Relaxed surfaces of NiPd2 (Immm)

Miller indices refer to the conventional cell with roughly a = 2.7 Å, b = 8.0 Å, c = 3.8 Å. A slab's termination, or an adsorbate's site, needn't be the most stable one. Unless it was free, the lattice is the bulk crystal's, which may come from another functional.

A (031) slab (12 Ni and 24 Pd atoms, net moment 19.4 μB), relaxed in r2SCAN:
36
Lattice="2.725 0 0 0 13.6598 0 0 0 25.445" pbc="T T F"
Pd 1.362 5.704 7.089
Pd 0 12.534 7.089
Pd 0 3.289 7.188
Pd 1.362 10.119 7.188
Ni 1.362 1.058 7.273
Ni 0 7.888 7.273
Pd 0 1.774 9.401
Ni 1.362 3.99 9.369
Pd 0 6.198 9.384
Pd 1.362 8.604 9.401
Ni 0 10.82 9.369
Pd 1.362 13.028 9.384
Ni 0 0.036 11.565
Pd 0 4.645 11.57
Ni 1.362 6.866 11.565
Pd 1.362 11.475 11.57
Pd 1.362 2.276 11.686
Pd 0 9.106 11.686
Pd 1.362 0.627 13.759
Pd 0 7.457 13.759
Ni 0 2.867 13.88
Pd 1.362 5.088 13.875
Ni 1.362 9.697 13.88
Pd 0 11.918 13.875
Pd 0 1.129 16.044
Pd 1.362 7.959 16.044
Pd 1.362 3.535 16.061
Ni 0 5.744 16.076
Pd 0 10.365 16.061
Ni 1.362 12.574 16.076
Ni 1.362 1.845 18.172
Ni 0 8.675 18.172
Pd 1.362 6.444 18.257
Pd 0 13.274 18.257
Pd 0 4.029 18.356
Pd 1.362 10.859 18.356

A (051) slab (16 Ni and 32 Pd atoms, net moment 26.4 μB), relaxed in r2SCAN:
48
Lattice="2.725 0 0 0 20.1753 0 0 0 25.6917" pbc="T T F"
Pd 0 7.821 7.24
Pd 1.362 17.908 7.24
Ni 1.362 10.028 7.723
Ni 0 20.116 7.723
Pd 1.362 2.127 7.928
Pd 0 12.215 7.928
Pd 0 4.483 8.521
Pd 1.362 14.57 8.521
Ni 1.362 6.705 9.135
Ni 0 16.792 9.135
Pd 0 8.916 9.659
Pd 1.362 19.004 9.659
Pd 0 1.18 10.094
Pd 1.362 11.268 10.094
Ni 1.362 3.409 10.466
Ni 0 13.496 10.466
Pd 0 5.572 11.023
Pd 1.362 15.66 11.023
Pd 1.362 7.814 11.729
Pd 0 17.902 11.729
Ni 1.362 0.099 12.003
Ni 0 10.187 12.003
Pd 0 2.356 12.482
Pd 1.362 12.444 12.482
Pd 1.362 4.586 13.21
Pd 0 14.674 13.21
Ni 0 6.843 13.689
Ni 1.362 16.931 13.689
Pd 1.362 9.215 13.963
Pd 0 19.303 13.963
Pd 1.362 1.37 14.668
Pd 0 11.457 14.668
Ni 0 3.533 15.226
Ni 1.362 13.621 15.226
Pd 1.362 5.762 15.598
Pd 0 15.849 15.598
Pd 0 8.113 16.033
Pd 1.362 18.201 16.033
Ni 0 0.237 16.557
Ni 1.362 10.325 16.557
Pd 1.362 2.459 17.17
Pd 0 12.547 17.17
Pd 0 4.815 17.763
Pd 1.362 14.902 17.763
Ni 1.362 7.001 17.969
Ni 0 17.089 17.969
Pd 0 9.209 18.452
Pd 1.362 19.296 18.452
